Relaxed structures: Fm-3m SrF2(110) on I4/m Ba2CaWO6(112)

2 cells of SrF2(110) on 1 of Ba2CaWO6(112), with [001] along [11-1]; the film is strained by +2.6% and +2.6% in the plane and −2.2% along its normal. The learned potential PET-MAD placed the film on the substrate, for up to three pairs of terminations. DFT then relaxed up to 6 Å on each side of the interface, with the rest of the substrate held and the rest of the film rigid, and the same atoms of each slab alone.

The interface (14 Ba, 7 Ca, 36 F, 42 O, 18 Sr and 7 W atoms), relaxed in r2SCAN+rVV10:
124
Lattice="5.9258 0 0 0 8.3789 0 0 0 50.4" pbc="T T F"
O 1.465 4.168 6.528
O 4.47 4.214 6.527
W 0.003 4.184 7.59
O 5.894 2.238 7.78
O 0.042 6.133 7.795
Ba 2.973 2.39 7.876
Ba 2.961 5.981 7.874
Ca 0.005 8.377 7.859
O 1.362 4.155 9.165
O 4.578 4.201 9.163
O 1.643 0.049 9.268
O 4.29 8.356 9.268
Ba 0.008 2.188 10.647
O 3.009 1.911 10.718
Ca 2.969 4.187 10.739
Ba 0.006 6.189 10.65
O 2.92 6.461 10.665
W 2.968 8.374 10.699
O 1.609 0 12.045
O 4.326 8.325 12.044
O 1.363 4.189 12.291
O 4.572 4.244 12.291
Ca 0.004 0 13.649
Ba 2.967 2.095 13.649
O 5.892 2.269 13.611
W 0.004 4.189 13.649
Ba 2.967 6.284 13.649
O 0.042 6.11 13.687
O 1.362 4.135 15.007
O 4.571 4.189 15.008
O 4.325 0 15.254
O 1.608 0.054 15.254
W 2.966 0 16.612
Ba 0.003 2.095 16.612
Ca 2.966 4.189 16.612
Ba 0.003 6.284 16.612
O 2.928 6.458 16.574
O 3.004 1.921 16.65
O 1.607 0 17.97
O 4.324 8.325 17.97
O 1.361 4.189 18.217
O 4.57 4.244 18.217
O 5.89 2.269 19.537
Ca 0.002 0 19.575
Ba 2.965 2.095 19.575
W 0.002 4.189 19.575
O 0.04 6.11 19.613
Ba 2.965 6.284 19.575
O 1.36 4.135 20.933
O 4.569 4.189 20.933
O 4.323 0 21.179
O 1.606 0.054 21.18
O 2.907 6.444 22.427
Ba 0.004 2.085 22.514
Ca 2.963 4.178 22.511
Ba 5.921 6.266 22.521
W 2.965 8.345 22.547
O 3.018 1.897 22.622
O 4.297 8.234 23.937
O 1.599 8.331 23.909
O 1.323 4.225 24.065
O 4.547 4.353 24.107
O 5.785 2.239 25.278
Ba 2.961 2.162 25.444
Ca 0.019 0.005 25.507
W 5.914 4.168 25.475
Ba 2.907 6.124 25.479
O 0.058 6.11 25.66
O 1.373 3.939 26.725
O 4.584 4.067 26.811
F 1.59 0.547 27.125
F 4.673 0.166 27.415
F 3.022 6.194 27.958
Sr 5.899 2.29 28.093
Sr 5.531 6.152 28.18
F 0.168 4.277 29.44
F 4.188 2.223 29.744
Sr 2.873 0.099 29.85
F 1.489 2.084 29.895
Sr 2.693 4.441 29.874
F 1.196 6.745 29.878
F 4.202 6.474 30.177
F 1.387 0.208 31.91
F 4.378 0.271 31.851
Sr 5.808 2.356 31.86
F 4.28 4.336 31.87
F 1.377 4.433 31.926
Sr 5.827 6.494 31.956
Sr 2.872 0.225 33.893
F 1.415 2.319 33.893
F 4.329 2.321 33.893
Sr 2.872 4.415 33.893
F 1.415 6.508 33.893
F 4.329 6.51 33.893
F 1.366 0.226 35.888
F 4.378 0.224 35.889
Sr 5.835 2.32 35.889
F 1.366 4.415 35.888
F 4.378 4.414 35.889
Sr 5.835 6.509 35.889
Sr 2.872 0.225 37.884
F 1.415 2.319 37.884
F 4.329 2.321 37.884
Sr 2.872 4.415 37.884
F 1.415 6.508 37.884
F 4.329 6.51 37.884
F 1.373 0.224 39.893
F 4.375 0.224 39.892
Sr 5.835 2.321 39.852
F 1.373 4.413 39.893
F 4.375 4.414 39.892
Sr 5.835 6.511 39.852
F 1.418 2.317 41.849
F 4.325 2.318 41.849
F 1.418 6.506 41.849
F 4.325 6.508 41.849
Sr 2.872 0.223 41.95
Sr 2.872 4.412 41.95
Sr 5.835 2.316 43.703
Sr 5.835 6.505 43.703
F 1.261 0.221 43.835
F 4.485 0.222 43.835
F 1.261 4.411 43.835
F 4.485 4.411 43.835

The strained slab of Fm-3m SrF2(110) alone (36 F and 18 Sr atoms), relaxed in r2SCAN+rVV10:
54
Lattice="5.9258 0 0 0 8.3789 0 0 0 30.24" pbc="T T F"
F 1.263 0.231 7.174
F 4.487 0.23 7.174
F 1.263 4.42 7.174
F 4.487 4.42 7.174
Sr 5.838 2.325 7.305
Sr 5.838 6.514 7.305
Sr 2.875 0.232 9.058
Sr 2.875 4.422 9.058
F 1.421 2.326 9.16
F 4.328 2.327 9.16
F 1.421 6.516 9.16
F 4.328 6.516 9.16
F 1.374 0.233 11.117
F 4.375 0.233 11.117
F 1.374 4.422 11.117
F 4.375 4.422 11.117
Sr 5.837 2.328 11.155
Sr 5.837 6.518 11.155
Sr 2.874 0.234 13.124
F 1.417 2.328 13.124
F 4.331 2.33 13.124
Sr 2.874 4.423 13.124
F 1.417 6.517 13.124
F 4.331 6.519 13.124
F 1.368 0.235 15.12
F 4.38 0.233 15.12
Sr 5.837 2.329 15.12
F 1.368 4.424 15.12
F 4.38 4.422 15.12
Sr 5.837 6.518 15.12
Sr 2.874 0.234 17.115
F 1.417 2.328 17.115
F 4.331 2.33 17.115
Sr 2.874 4.423 17.115
F 1.417 6.517 17.115
F 4.331 6.519 17.115
F 1.375 0.233 19.124
F 4.377 0.233 19.123
Sr 5.837 2.33 19.083
F 1.375 4.422 19.124
F 4.377 4.422 19.123
Sr 5.837 6.52 19.083
F 1.42 2.326 21.08
F 4.326 2.327 21.08
F 1.42 6.515 21.08
F 4.326 6.516 21.08
Sr 2.874 0.232 21.182
Sr 2.874 4.421 21.182
Sr 5.837 2.324 22.934
Sr 5.837 6.514 22.934
F 1.263 0.23 23.066
F 4.487 0.23 23.066
F 1.263 4.42 23.066
F 4.487 4.42 23.066

The interface (14 Ba, 7 Ca, 36 F, 42 O, 18 Sr and 7 W atoms), relaxed in r2SCAN+rVV10:
124
Lattice="5.9258 0 0 0 8.3789 0 0 0 51.2" pbc="T T F"
O 4.606 4.196 6.617
O 2.257 8.37 6.569
Ca 0.295 8.373 7.498
Ba 3.056 2.011 7.596
Ba 3.057 6.352 7.603
O 0.136 2.302 7.75
O 0.151 6.066 7.769
W 5.855 4.183 7.918
O 1.758 4.173 8.53
O 4.311 8.374 9.225
O 1.525 0.033 9.389
O 4.895 4.179 9.437
Ca 2.935 4.186 10.616
O 2.953 6.454 10.609
W 2.965 8.373 10.601
O 3.018 1.917 10.665
Ba 5.922 1.959 10.732
Ba 0.003 6.404 10.734
O 1.609 0 12.007
O 4.326 8.325 12.007
O 1.363 4.189 12.253
O 4.572 4.244 12.253
Ca 0.004 0 13.611
Ba 2.967 2.095 13.611
O 5.892 2.269 13.573
W 0.004 4.189 13.611
O 0.042 6.11 13.65
Ba 2.967 6.284 13.611
O 1.362 4.135 14.97
O 4.571 4.189 14.97
O 4.325 0 15.216
O 1.608 0.054 15.216
O 2.928 6.458 16.536
W 2.966 0 16.574
O 3.004 1.921 16.612
Ba 0.003 2.095 16.574
Ca 2.966 4.189 16.574
Ba 0.003 6.284 16.574
O 1.607 0 17.933
O 4.324 8.325 17.933
O 1.361 4.189 18.179
O 4.57 4.244 18.179
Ca 0.002 0 19.537
Ba 2.965 2.095 19.537
O 5.89 2.269 19.499
W 0.002 4.189 19.537
Ba 2.965 6.284 19.537
O 0.04 6.11 19.575
O 1.36 4.135 20.895
O 4.569 4.189 20.895
O 4.323 0 21.142
O 1.606 0.054 21.142
Ba 0.011 1.964 22.42
Ba 0.019 6.445 22.42
W 2.975 0.009 22.548
O 2.98 1.929 22.545
Ca 2.992 4.191 22.524
O 2.913 6.456 22.48
O 1.014 4.221 23.695
O 4.384 8.332 23.781
O 1.612 0.001 23.908
O 4.119 4.243 24.653
O 5.717 2.333 25.198
W 0.027 4.197 25.195
O 5.823 6.076 25.351
Ba 2.811 1.963 25.539
Ba 2.87 6.376 25.458
Ca 5.678 0.033 25.772
O 1.257 4.117 26.562
O 3.677 8.329 26.626
F 0.992 0.956 27.37
F 3.792 6.014 28.596
Sr 2.55 8.214 28.728
Sr 2.249 4.244 28.819
F 3.462 2.163 28.86
F 1.029 6.296 28.887
F 0.798 0.145 30.624
F 0.701 3.993 30.623
Sr 5.251 6.233 30.589
Sr 5.099 2.034 30.721
F 3.762 4.185 30.789
F 3.86 8.28 30.779
F 0.749 6.232 32.623
F 3.629 2.043 32.676
F 0.714 2.066 32.702
Sr 2.2 4.15 32.697
F 3.656 6.242 32.684
Sr 2.194 8.329 32.669
Sr 5.153 2.052 34.666
F 0.683 4.147 34.665
F 3.696 4.145 34.666
Sr 5.153 6.241 34.666
F 0.683 8.337 34.665
F 3.696 8.335 34.666
F 0.733 2.051 36.661
F 3.646 2.053 36.661
Sr 2.19 4.146 36.661
F 0.733 6.24 36.661
F 3.646 6.242 36.661
Sr 2.19 8.336 36.661
Sr 5.153 2.052 38.656
F 0.683 4.147 38.656
F 3.696 4.145 38.656
Sr 5.153 6.241 38.656
F 0.683 8.337 38.656
F 3.696 8.335 38.656
Sr 2.19 4.148 40.624
Sr 2.19 8.337 40.624
F 0.73 2.051 40.664
F 3.654 2.05 40.665
F 0.73 6.24 40.664
F 3.654 6.24 40.665
F 0.679 4.145 42.621
F 3.698 4.144 42.621
F 0.679 8.334 42.621
F 3.698 8.333 42.621
Sr 5.153 2.049 42.723
Sr 5.153 6.239 42.723
Sr 2.19 4.142 44.475
Sr 2.19 8.331 44.475
F 0.839 2.048 44.608
F 3.541 2.048 44.607
F 0.839 6.237 44.608
F 3.541 6.237 44.607
